Relaxed structures from a DFT study of a proton bound to N at the 180° domain wall on (10-10) in wurtzite AlN

They can include metastable forms and reference structures, such as a clean host or a free molecule. Learned potentials proposed many of the starting structures, and made any amorphous part.

The defect with the wall at one place (Al216HN216, charge +1), relaxed in r2SCAN+rVV10:
433
Lattice="14.9181 0 0 0 12.4148 0 -0.0006 1.5534 24.2525" pbc="T T T"
N 2.71 2.242 0.938
Al 4.63 2.242 0.944
N 7.683 2.242 0.939
Al 9.602 2.242 0.944
N 12.656 2.242 0.939
Al 14.576 2.242 0.944
N 2.71 5.346 0.938
Al 4.63 5.346 0.944
N 7.682 5.346 0.938
Al 9.603 5.346 0.944
N 12.655 5.346 0.939
Al 14.576 5.346 0.945
N 2.71 8.449 0.939
Al 4.63 8.449 0.944
N 7.682 8.449 0.939
Al 9.602 8.449 0.945
N 12.656 8.449 0.939
Al 14.576 8.449 0.945
N 2.71 11.553 0.938
Al 4.63 11.553 0.944
N 7.683 11.553 0.939
Al 9.602 11.553 0.945
N 12.656 11.553 0.939
Al 14.576 11.553 0.944
N 0.241 0.69 1.812
Al 2.129 0.69 1.799
N 5.213 0.69 1.812
Al 7.101 0.69 1.8
N 10.186 0.69 1.812
Al 12.073 0.69 1.8
N 0.241 3.794 1.812
Al 2.128 3.794 1.8
N 5.213 3.794 1.813
Al 7.1 3.794 1.8
N 10.185 3.794 1.812
Al 12.073 3.794 1.8
N 0.241 6.897 1.813
Al 2.129 6.897 1.801
N 5.213 6.897 1.813
Al 7.1 6.897 1.8
N 10.186 6.897 1.812
Al 12.074 6.898 1.8
N 0.241 10.001 1.812
Al 2.129 10.001 1.8
N 5.213 10.001 1.812
Al 7.1 10.001 1.8
N 10.186 10.001 1.812
Al 12.073 10.001 1.8
N 2.719 0.689 3.601
Al 4.616 0.689 3.606
N 7.691 0.689 3.601
Al 9.587 0.69 3.605
N 12.665 0.689 3.601
Al 14.561 0.69 3.605
N 2.719 3.793 3.602
Al 4.615 3.793 3.607
N 7.691 3.793 3.601
Al 9.587 3.794 3.606
N 12.665 3.793 3.601
Al 14.561 3.793 3.606
N 2.72 6.895 3.602
Al 4.616 6.896 3.607
N 7.691 6.896 3.601
Al 9.588 6.897 3.606
N 12.665 6.896 3.601
Al 14.561 6.895 3.606
N 2.72 9.999 3.601
Al 4.616 10 3.607
N 7.691 10 3.601
Al 9.588 10 3.606
N 12.665 10 3.601
Al 14.562 9.999 3.605
N 0.233 2.241 4.497
Al 2.13 2.241 4.487
N 5.204 2.241 4.498
Al 7.101 2.242 4.486
N 10.177 2.241 4.496
Al 12.073 2.241 4.484
N 0.233 5.343 4.501
Al 2.129 5.344 4.489
N 5.204 5.344 4.5
Al 7.101 5.345 4.488
N 10.178 5.345 4.497
Al 12.074 5.345 4.486
N 0.234 8.447 4.496
Al 2.13 8.446 4.487
N 5.205 8.448 4.498
Al 7.101 8.448 4.487
N 10.178 8.448 4.496
Al 12.074 8.448 4.485
N 0.234 11.552 4.495
Al 2.13 11.552 4.485
N 5.205 11.552 4.497
Al 7.102 11.552 4.486
N 10.178 11.552 4.496
Al 12.074 11.552 4.485
N 2.725 2.241 6.287
Al 4.614 2.241 6.294
N 7.697 2.242 6.286
Al 9.584 2.242 6.291
N 12.67 2.24 6.284
Al 14.557 2.241 6.29
N 2.723 5.341 6.291
Al 4.612 5.343 6.296
N 7.697 5.344 6.286
Al 9.584 5.346 6.292
N 12.671 5.344 6.285
Al 14.558 5.342 6.296
N 2.726 8.444 6.286
Al 4.614 8.446 6.294
N 7.697 8.447 6.285
Al 9.585 8.447 6.292
N 12.671 8.447 6.285
Al 14.558 8.443 6.289
N 2.728 11.551 6.285
Al 4.616 11.551 6.293
N 7.697 11.552 6.285
Al 9.585 11.552 6.291
N 12.671 11.551 6.285
Al 14.558 11.55 6.287
Al 2.147 0.688 7.145
Al 7.115 0.689 7.148
Al 12.084 0.689 7.144
Al 12.086 3.793 7.144
Al 12.087 6.895 7.148
N 0.225 9.996 7.149
Al 2.147 9.998 7.144
Al 7.117 9.999 7.148
Al 12.086 9.998 7.146
N 0.223 0.688 7.155
N 5.194 0.689 7.161
N 10.166 0.689 7.157
N 0.219 3.787 7.169
Al 2.141 3.789 7.156
N 5.192 3.791 7.164
Al 7.113 3.793 7.151
N 10.167 3.793 7.157
N 0.22 6.894 7.164
Al 2.142 6.894 7.153
N 5.193 6.895 7.162
Al 7.114 6.896 7.151
N 10.168 6.896 7.159
N 5.195 9.999 7.16
N 10.167 10 7.157
Al 0.324 0.685 9.019
N 2.24 0.684 9.033
Al 5.301 0.691 9.034
N 7.217 0.69 9.03
Al 10.261 0.69 9.029
N 12.185 0.689 9.03
Al 0.317 3.787 9.041
N 2.233 3.783 9.044
Al 5.293 3.792 9.038
N 7.212 3.794 9.033
Al 10.264 3.798 9.029
N 12.188 3.795 9.027
Al 0.319 6.889 9.037
N 2.237 6.891 9.038
Al 5.295 6.894 9.037
N 7.214 6.896 9.033
Al 10.266 6.897 9.033
N 12.188 6.896 9.031
Al 0.32 9.982 9.011
N 2.239 9.997 9.031
Al 5.303 9.994 9.034
N 7.219 9.998 9.03
Al 10.264 9.997 9.03
N 12.187 9.998 9.03
Al 2.823 2.232 9.897
N 4.708 2.238 9.915
Al 7.795 2.243 9.889
N 9.683 2.244 9.899
Al 12.756 2.244 9.88
N 14.649 2.219 9.929
Al 2.821 5.34 9.898
N 4.707 5.342 9.909
Al 7.795 5.346 9.894
N 9.685 5.345 9.907
Al 12.765 5.346 9.892
N 14.654 5.336 9.915
Al 2.825 8.444 9.893
N 4.712 8.447 9.908
Al 7.798 8.447 9.893
N 9.687 8.448 9.906
Al 12.765 8.446 9.89
N 14.656 8.446 9.909
Al 2.848 11.547 9.873
N 14.653 11.544 9.879
N 4.725 11.55 9.905
Al 7.796 11.551 9.888
N 9.684 11.552 9.9
Al 12.759 11.55 9.882
Al 0.412 11.469 11.594
N 2.208 2.217 11.712
Al 5.324 2.241 11.701
N 7.217 2.243 11.695
Al 0.337 2.259 11.692
Al 10.256 2.262 11.688
N 12.162 2.27 11.68
Al 0.335 5.34 11.704
N 2.227 5.335 11.701
Al 5.31 5.344 11.7
N 7.205 5.347 11.695
Al 10.28 5.352 11.698
N 12.179 5.351 11.695
Al 0.337 8.438 11.699
N 2.23 8.449 11.697
Al 5.317 8.444 11.698
N 7.21 8.449 11.694
Al 10.281 8.448 11.697
N 12.18 8.451 11.693
N 2.26 11.549 11.686
Al 5.326 11.55 11.698
Al 10.264 11.545 11.69
N 7.219 11.554 11.695
N 12.17 11.557 11.688
Al 2.822 3.789 12.597
N 4.717 3.787 12.591
Al 7.793 3.8 12.591
N 9.691 3.803 12.594
Al 12.753 3.809 12.595
N 14.657 3.768 12.603
Al 2.821 6.893 12.591
N 4.718 6.895 12.591
Al 7.794 6.898 12.59
N 9.694 6.9 12.592
Al 12.762 6.9 12.591
N 14.663 6.894 12.595
Al 2.842 9.989 12.592
N 4.731 10 12.591
Al 7.796 9.998 12.59
N 9.697 10.001 12.592
Al 12.752 9.997 12.584
N 14.667 10.023 12.584
N 14.622 13.017 12.641
Al 2.848 13.097 12.594
N 4.732 13.103 12.593
Al 7.802 13.106 12.589
N 9.712 13.11 12.589
Al 12.601 13.138 12.569
H 14.316 12.167 13.146
Al 0.342 3.812 14.399
N 2.236 3.795 14.387
Al 5.316 3.799 14.386
N 7.211 3.798 14.383
Al 10.277 3.802 14.389
N 12.179 3.8 14.385
Al 0.338 6.904 14.389
N 2.234 6.901 14.383
Al 5.313 6.899 14.385
N 7.21 6.901 14.383
Al 10.281 6.902 14.386
N 12.181 6.904 14.383
Al 0.351 10 14.389
N 2.242 10.008 14.38
Al 5.321 10 14.387
N 7.215 10.003 14.383
Al 10.281 10.003 14.386
N 12.186 10.011 14.379
N 2.262 13.114 14.391
Al 5.326 13.107 14.389
N 7.221 13.108 14.383
Al 10.264 13.111 14.399
N 12.173 13.115 14.382
Al 0.413 13.159 14.514
N 4.736 2.245 15.281
Al 7.796 2.249 15.285
N 9.695 2.25 15.284
Al 2.851 2.26 15.294
Al 12.759 2.255 15.289
N 14.665 2.267 15.301
N 4.722 5.348 15.279
Al 2.827 5.353 15.284
Al 7.797 5.351 15.283
N 9.695 5.352 15.281
Al 12.764 5.355 15.285
N 14.664 5.355 15.282
Al 2.829 8.45 15.283
N 4.724 8.452 15.279
Al 7.799 8.45 15.282
N 9.698 8.454 15.28
Al 12.767 8.455 15.282
N 14.667 8.461 15.276
Al 2.846 11.547 15.289
N 4.733 11.555 15.279
Al 7.799 11.553 15.284
N 9.699 11.555 15.282
Al 12.754 11.559 15.289
N 14.668 11.575 15.263
N 2.236 2.247 17.072
Al 5.317 2.246 17.081
N 7.212 2.245 17.074
Al 10.28 2.249 17.081
N 12.18 2.248 17.073
Al 0.34 2.261 17.103
Al 5.312 5.35 17.075
N 7.209 5.349 17.072
Al 0.337 5.355 17.08
N 2.234 5.35 17.071
Al 10.281 5.351 17.077
N 12.18 5.352 17.072
Al 0.337 8.454 17.076
N 2.234 8.455 17.069
Al 5.312 8.452 17.075
N 7.209 8.453 17.071
Al 10.282 8.453 17.076
N 12.181 8.456 17.069
Al 0.337 11.555 17.084
N 2.233 11.558 17.067
Al 5.317 11.556 17.079
N 7.213 11.556 17.072
Al 10.28 11.556 17.08
N 12.182 11.56 17.072
Al 2.827 3.802 17.974
N 4.722 3.797 17.968
Al 7.797 3.799 17.972
N 9.695 3.799 17.97
Al 12.765 3.803 17.975
N 14.664 3.807 17.975
Al 2.824 6.902 17.97
N 4.721 6.901 17.966
Al 7.796 6.901 17.971
N 9.694 6.903 17.969
Al 12.767 6.904 17.971
N 14.665 6.906 17.967
Al 2.825 10.004 17.971
N 4.721 10.005 17.966
Al 7.798 10.003 17.971
N 9.696 10.005 17.969
Al 12.766 10.004 17.972
N 14.664 10.007 17.964
Al 2.827 13.109 17.972
N 4.723 13.108 17.966
Al 7.799 13.108 17.972
N 9.697 13.109 17.969
Al 12.767 13.112 17.975
N 14.667 13.111 17.965
Al 0.334 3.802 19.772
N 2.233 3.798 19.76
Al 5.308 3.798 19.766
N 7.207 3.797 19.76
Al 10.279 3.799 19.767
N 12.178 3.798 19.762
Al 0.334 6.903 19.765
N 2.232 6.902 19.758
Al 5.308 6.901 19.764
N 7.206 6.901 19.759
Al 10.279 6.902 19.766
N 12.179 6.902 19.759
Al 0.334 10.005 19.765
N 2.232 10.006 19.757
Al 5.308 10.004 19.765
N 7.207 10.005 19.759
Al 10.279 10.005 19.766
N 12.179 10.006 19.759
Al 0.335 13.109 19.768
N 2.233 13.109 19.758
Al 5.309 13.108 19.765
N 7.207 13.108 19.76
Al 10.28 13.109 19.767
N 12.18 13.109 19.761
Al 2.825 2.246 20.653
N 4.72 2.245 20.655
Al 7.798 2.246 20.653
N 9.693 2.246 20.657
Al 12.769 2.247 20.655
N 14.665 2.247 20.655
N 4.72 5.35 20.655
Al 7.797 5.35 20.653
Al 2.825 5.351 20.653
N 9.692 5.35 20.657
Al 12.769 5.351 20.654
N 14.664 5.353 20.657
Al 2.824 8.453 20.652
N 4.719 8.453 20.654
Al 7.797 8.452 20.653
N 9.692 8.453 20.656
Al 12.769 8.453 20.653
N 14.664 8.455 20.655
Al 2.825 11.556 20.653
N 4.72 11.556 20.655
Al 7.798 11.556 20.653
N 9.693 11.557 20.656
Al 12.769 11.557 20.654
N 14.665 11.557 20.654
N 2.225 2.245 22.444
N 7.198 2.244 22.444
N 12.17 2.245 22.445
N 2.225 5.349 22.444
N 7.198 5.348 22.445
N 12.17 5.349 22.445
N 2.225 8.452 22.443
N 7.197 8.452 22.444
N 12.17 8.453 22.444
N 2.225 11.556 22.443
N 7.198 11.556 22.444
N 12.171 11.556 22.445
Al 0.337 2.245 22.458
Al 5.31 2.245 22.457
Al 10.282 2.245 22.458
Al 5.31 5.349 22.457
Al 10.282 5.349 22.457
Al 0.337 5.35 22.458
Al 0.337 8.453 22.457
Al 5.309 8.452 22.456
Al 10.282 8.453 22.457
Al 0.337 11.556 22.457
Al 5.31 11.556 22.456
Al 10.282 11.556 22.458
Al 2.808 3.797 23.313
N 4.728 3.797 23.318
Al 7.781 3.796 23.314
N 9.7 3.797 23.319
Al 12.753 3.797 23.314
N 14.673 3.797 23.318
Al 2.808 6.901 23.313
N 4.728 6.901 23.318
Al 7.781 6.901 23.313
N 9.701 6.901 23.319
Al 12.753 6.901 23.314
N 14.673 6.901 23.319
Al 2.808 10.004 23.313
N 4.728 10.004 23.318
Al 7.78 10.004 23.314
N 9.7 10.004 23.319
Al 12.754 10.004 23.314
N 14.673 10.004 23.318
Al 2.809 13.108 23.313
N 4.728 13.108 23.318
Al 7.781 13.107 23.314
N 9.701 13.108 23.319
Al 12.753 13.108 23.314
N 14.673 13.108 23.318

The defect with the wall at one place (Al216HN216, charge +1), relaxed in r2SCAN+rVV10:
433
Lattice="14.9181 0 0 0 12.4148 0 -0.0006 1.5534 24.2525" pbc="T T T"
N 2.711 2.242 0.937
Al 4.631 2.242 0.942
N 7.684 2.242 0.939
Al 9.604 2.242 0.945
N 12.657 2.242 0.94
Al 14.577 2.242 0.943
N 2.711 5.346 0.936
Al 4.631 5.346 0.942
N 7.684 5.346 0.939
Al 9.604 5.346 0.945
N 12.657 5.346 0.94
Al 14.577 5.346 0.944
N 2.711 8.45 0.937
Al 4.631 8.45 0.942
N 7.684 8.45 0.939
Al 9.604 8.45 0.945
N 12.657 8.45 0.94
Al 14.577 8.45 0.944
N 2.711 11.553 0.937
Al 4.631 11.553 0.942
N 7.684 11.553 0.939
Al 9.604 11.553 0.945
N 12.657 11.553 0.94
Al 14.577 11.553 0.943
N 0.243 0.69 1.812
Al 2.131 0.69 1.799
N 5.215 0.69 1.811
Al 7.103 0.69 1.801
N 10.188 0.69 1.813
Al 12.076 0.69 1.802
N 0.243 3.794 1.812
Al 2.131 3.794 1.799
N 5.215 3.794 1.81
Al 7.103 3.794 1.801
N 10.188 3.794 1.813
Al 12.076 3.794 1.802
N 0.242 6.898 1.813
Al 2.13 6.898 1.8
N 5.215 6.898 1.811
Al 7.103 6.898 1.801
N 10.188 6.898 1.813
Al 12.076 6.898 1.802
N 0.242 10.002 1.812
Al 2.13 10.001 1.8
N 5.215 10.002 1.811
Al 7.103 10.002 1.801
N 10.188 10.002 1.813
Al 12.076 10.002 1.802
N 2.723 0.691 3.6
Al 4.618 0.691 3.603
N 7.695 0.691 3.601
Al 9.591 0.691 3.606
N 12.669 0.691 3.603
Al 14.564 0.691 3.604
N 2.723 3.795 3.599
Al 4.618 3.795 3.603
N 7.695 3.794 3.601
Al 9.591 3.794 3.606
N 12.668 3.794 3.603
Al 14.563 3.795 3.604
N 2.722 6.898 3.6
Al 4.618 6.898 3.604
N 7.695 6.898 3.601
Al 9.591 6.898 3.606
N 12.668 6.898 3.603
Al 14.563 6.898 3.606
N 2.723 10.001 3.6
Al 4.618 10.001 3.603
N 7.695 10.002 3.601
Al 9.591 10.002 3.606
N 12.668 10.002 3.603
Al 14.563 10.001 3.605
N 0.238 2.243 4.497
Al 2.137 2.243 4.489
N 5.21 2.243 4.495
Al 7.109 2.243 4.491
N 10.183 2.242 4.498
Al 12.081 2.242 4.493
N 0.237 5.346 4.498
Al 2.136 5.347 4.49
N 5.209 5.346 4.496
Al 7.108 5.346 4.491
N 10.183 5.346 4.498
Al 12.081 5.346 4.494
Al 2.136 8.45 4.49
N 5.209 8.45 4.496
Al 7.108 8.45 4.491
N 10.183 8.45 4.498
Al 12.081 8.45 4.494
N 0.237 8.45 4.498
N 0.238 11.553 4.497
Al 2.137 11.553 4.489
N 5.21 11.553 4.495
Al 7.109 11.553 4.491
N 10.183 11.554 4.498
Al 12.081 11.554 4.493
N 2.725 2.244 6.287
Al 4.624 2.244 6.286
N 7.697 2.243 6.288
Al 9.595 2.243 6.289
N 12.671 2.242 6.293
Al 14.569 2.245 6.285
N 2.723 5.347 6.288
Al 4.623 5.347 6.287
N 7.696 5.346 6.288
Al 9.595 5.347 6.288
N 12.67 5.345 6.292
Al 14.568 5.347 6.289
N 2.723 8.449 6.288
Al 4.623 8.449 6.287
N 7.696 8.45 6.288
Al 9.595 8.45 6.288
Al 14.568 8.45 6.289
N 12.67 8.451 6.292
N 2.725 11.552 6.287
Al 4.624 11.552 6.286
N 7.697 11.554 6.288
Al 9.595 11.553 6.289
N 12.671 11.555 6.293
Al 14.569 11.552 6.285
N 0.243 0.691 7.183
Al 2.14 0.691 7.166
N 5.21 0.691 7.183
Al 7.105 0.691 7.172
N 10.184 0.691 7.188
Al 12.078 0.691 7.178
N 0.238 3.793 7.189
Al 2.135 3.796 7.172
N 5.21 3.795 7.184
Al 7.105 3.795 7.174
N 10.183 3.794 7.186
Al 12.077 3.795 7.177
N 0.237 6.898 7.187
Al 2.133 6.898 7.175
N 5.209 6.898 7.185
Al 7.105 6.898 7.175
N 10.182 6.898 7.186
Al 12.077 6.898 7.177
N 0.238 10.004 7.189
Al 2.134 10 7.172
N 5.209 10.002 7.184
Al 7.105 10.001 7.174
N 10.183 10.002 7.186
Al 12.077 10.002 7.177
N 2.738 0.691 8.968
Al 4.631 0.691 8.978
N 7.698 0.691 8.972
Al 9.584 0.691 8.978
N 12.685 0.691 8.985
Al 14.574 0.691 8.963
N 2.733 3.796 8.972
Al 4.624 3.798 8.979
N 7.701 3.795 8.972
Al 9.587 3.798 8.978
N 12.676 3.791 8.98
Al 14.562 3.798 8.979
N 2.731 6.898 8.973
Al 4.62 6.898 8.98
N 7.702 6.898 8.972
Al 9.589 6.898 8.98
N 12.676 6.898 8.976
Al 14.563 6.898 8.98
N 2.733 10 8.972
Al 4.624 9.999 8.98
N 7.701 10.001 8.972
Al 9.587 9.999 8.978
N 12.676 10.005 8.98
Al 14.562 9.998 8.979
Al 2.171 2.241 9.825
Al 7.121 2.244 9.837
N 10.166 2.243 9.847
Al 12.08 2.244 9.839
Al 2.151 5.348 9.839
N 5.199 5.348 9.849
Al 7.12 5.348 9.839
N 10.171 5.346 9.848
Al 12.089 5.348 9.84
Al 2.151 8.449 9.839
N 5.199 8.449 9.849
Al 7.12 8.449 9.839
Al 12.089 8.449 9.84
N 10.171 8.451 9.848
Al 2.171 11.555 9.825
Al 7.121 11.552 9.837
N 10.166 11.554 9.847
Al 12.08 11.552 9.839
N 0.235 2.241 9.861
N 5.198 2.244 9.851
N 0.228 5.346 9.851
N 0.228 8.451 9.851
N 0.235 11.556 9.86
N 5.198 11.553 9.851
H 14.24 13.108 11.499
Al 5.31 2.246 11.726
N 7.229 2.243 11.719
N 12.177 2.244 11.728
N 2.269 2.252 11.72
Al 10.243 2.255 11.719
Al 0.401 2.363 11.713
N 2.244 5.348 11.721
N 7.221 5.348 11.719
N 12.187 5.347 11.721
Al 0.326 5.367 11.725
Al 5.305 5.351 11.724
Al 10.265 5.35 11.725
Al 0.326 8.43 11.725
N 2.244 8.45 11.721
Al 5.305 8.446 11.724
N 7.221 8.449 11.719
Al 10.265 8.447 11.725
N 12.187 8.45 11.721
Al 0.401 11.434 11.713
N 2.269 11.545 11.719
Al 10.243 11.542 11.719
Al 5.31 11.551 11.726
N 7.229 11.555 11.719
N 12.177 11.553 11.728
N 14.606 13.106 12.469
Al 2.85 3.812 12.591
N 4.726 3.797 12.596
Al 7.795 3.8 12.588
N 9.683 3.8 12.599
Al 12.759 3.803 12.589
N 14.654 3.817 12.605
Al 2.83 6.899 12.587
N 4.715 6.899 12.596
Al 7.799 6.899 12.586
N 9.687 6.899 12.597
Al 12.763 6.899 12.588
N 14.653 6.899 12.603
Al 2.85 9.985 12.591
N 4.726 10 12.596
Al 7.795 9.997 12.588
N 9.683 9.997 12.599
Al 12.759 9.995 12.589
N 14.654 9.98 12.605
Al 2.851 13.106 12.574
N 4.725 13.106 12.594
Al 7.803 13.106 12.586
N 9.702 13.106 12.601
Al 12.593 13.106 12.637
Al 0.34 3.812 14.398
N 2.232 3.797 14.379
Al 5.315 3.797 14.394
N 7.207 3.796 14.386
Al 10.276 3.8 14.394
N 12.175 3.797 14.385
Al 0.337 6.899 14.396
N 2.231 6.899 14.383
Al 5.313 6.899 14.392
N 7.207 6.899 14.384
Al 10.28 6.899 14.393
N 12.176 6.899 14.385
Al 0.34 9.986 14.398
N 2.232 10.001 14.379
Al 5.315 10.001 14.394
N 7.207 10.002 14.386
Al 10.276 9.998 14.394
N 12.175 10.001 14.385
Al 0.334 13.106 14.424
N 2.202 13.106 14.351
Al 5.323 13.106 14.391
N 7.216 13.106 14.384
Al 10.25 13.106 14.416
N 12.157 13.106 14.422
Al 2.819 2.246 15.272
N 4.714 2.239 15.274
Al 7.79 2.248 15.286
N 9.688 2.249 15.288
N 14.652 2.239 15.253
Al 12.748 2.256 15.294
N 4.718 5.346 15.28
Al 7.792 5.349 15.283
N 9.69 5.348 15.283
N 14.66 5.349 15.285
Al 2.822 5.35 15.283
Al 12.759 5.351 15.285
Al 2.822 8.447 15.283
Al 7.792 8.449 15.283
N 9.69 8.449 15.283
Al 12.759 8.447 15.285
N 14.66 8.449 15.285
N 4.718 8.451 15.28
Al 7.79 11.55 15.286
N 9.688 11.548 15.288
Al 12.748 11.542 15.294
Al 2.819 11.551 15.272
N 4.714 11.559 15.274
N 14.652 11.559 15.253
Al 0.33 2.244 17.073
N 2.225 2.241 17.058
Al 5.304 2.243 17.075
N 7.201 2.244 17.073
Al 10.275 2.246 17.085
N 12.175 2.246 17.078
Al 0.333 5.35 17.08
N 2.229 5.347 17.07
Al 5.306 5.347 17.077
N 7.203 5.347 17.073
Al 10.276 5.348 17.08
N 12.175 5.348 17.074
Al 0.333 8.448 17.08
Al 10.276 8.45 17.08
N 2.229 8.451 17.07
Al 5.306 8.45 17.077
N 7.203 8.451 17.073
N 12.175 8.45 17.074
Al 0.33 11.554 17.073
N 2.225 11.557 17.058
Al 5.304 11.555 17.075
N 7.201 11.554 17.073
Al 10.275 11.551 17.085
N 12.175 11.552 17.078
Al 2.818 3.794 17.965
N 4.714 3.793 17.964
Al 7.79 3.796 17.972
N 9.688 3.797 17.971
Al 12.762 3.799 17.975
N 14.661 3.793 17.961
Al 2.82 6.899 17.97
N 4.716 6.899 17.967
Al 7.791 6.899 17.972
N 9.689 6.899 17.971
Al 12.762 6.899 17.973
N 14.66 6.899 17.97
Al 2.818 10.004 17.965
N 4.714 10.004 17.964
Al 7.79 10.002 17.972
N 9.688 10.001 17.971
Al 12.762 9.999 17.975
N 14.661 10.005 17.961
Al 2.817 13.106 17.965
N 4.713 13.106 17.964
Al 7.79 13.106 17.971
N 9.689 13.106 17.97
Al 12.76 13.106 17.974
N 14.659 13.106 17.957
Al 0.33 3.794 19.762
N 2.229 3.794 19.754
Al 5.303 3.795 19.763
N 7.201 3.795 19.76
Al 10.275 3.796 19.768
N 12.175 3.796 19.762
Al 0.331 6.899 19.766
N 2.229 6.899 19.758
Al 5.303 6.899 19.764
N 7.202 6.899 19.761
Al 10.275 6.899 19.767
N 12.175 6.899 19.762
Al 0.331 10.004 19.762
N 2.229 10.004 19.754
Al 5.303 10.003 19.763
N 7.201 10.003 19.76
Al 10.275 10.002 19.768
N 12.175 10.002 19.762
Al 0.33 13.107 19.761
N 2.228 13.106 19.752
Al 5.303 13.106 19.763
N 7.202 13.107 19.759
Al 10.275 13.107 19.768
N 12.175 13.107 19.761
Al 2.821 2.243 20.649
Al 2.821 5.346 20.65
Al 2.821 8.452 20.65
Al 2.821 11.555 20.649
N 4.715 2.243 20.653
Al 7.793 2.244 20.653
N 9.689 2.244 20.657
Al 12.766 2.244 20.654
N 14.661 2.243 20.652
N 4.716 5.347 20.654
Al 7.793 5.347 20.653
N 9.689 5.348 20.658
Al 12.766 5.348 20.655
N 14.662 5.346 20.654
N 4.716 8.452 20.653
Al 7.793 8.451 20.653
N 9.689 8.451 20.658
Al 12.766 8.45 20.655
N 14.662 8.452 20.654
N 4.715 11.555 20.653
Al 7.793 11.555 20.653
N 9.689 11.555 20.657
Al 12.766 11.554 20.654
N 14.661 11.556 20.652
N 2.223 2.243 22.441
N 7.196 2.244 22.444
N 12.169 2.244 22.445
N 2.223 5.347 22.442
N 7.196 5.347 22.445
N 12.169 5.348 22.446
N 2.223 8.452 22.442
N 7.196 8.451 22.445
N 12.169 8.451 22.446
N 2.223 11.555 22.441
N 7.196 11.555 22.444
N 12.169 11.555 22.445
Al 0.335 2.243 22.454
Al 5.308 2.244 22.454
Al 10.281 2.244 22.457
Al 0.336 5.347 22.455
Al 5.308 5.347 22.455
Al 10.281 5.348 22.458
Al 0.336 8.452 22.455
Al 5.308 8.451 22.454
Al 10.281 8.451 22.458
Al 0.335 11.555 22.454
Al 5.308 11.555 22.454
Al 10.281 11.555 22.458
Al 2.807 3.795 23.311
N 4.727 3.795 23.316
Al 7.78 3.796 23.314
N 9.7 3.795 23.319
Al 12.753 3.795 23.315
N 14.673 3.795 23.317
Al 2.807 6.899 23.311
N 4.727 6.899 23.316
Al 7.78 6.899 23.314
N 9.7 6.899 23.319
Al 12.753 6.899 23.315
N 14.673 6.899 23.317
Al 2.807 10.003 23.311
N 4.727 10.003 23.316
Al 7.78 10.003 23.314
N 9.7 10.003 23.319
Al 12.753 10.003 23.315
N 14.673 10.004 23.317
Al 2.807 13.107 23.311
N 4.727 13.107 23.316
Al 7.78 13.107 23.314
N 9.7 13.107 23.319
Al 12.752 13.107 23.315
N 14.673 13.107 23.317
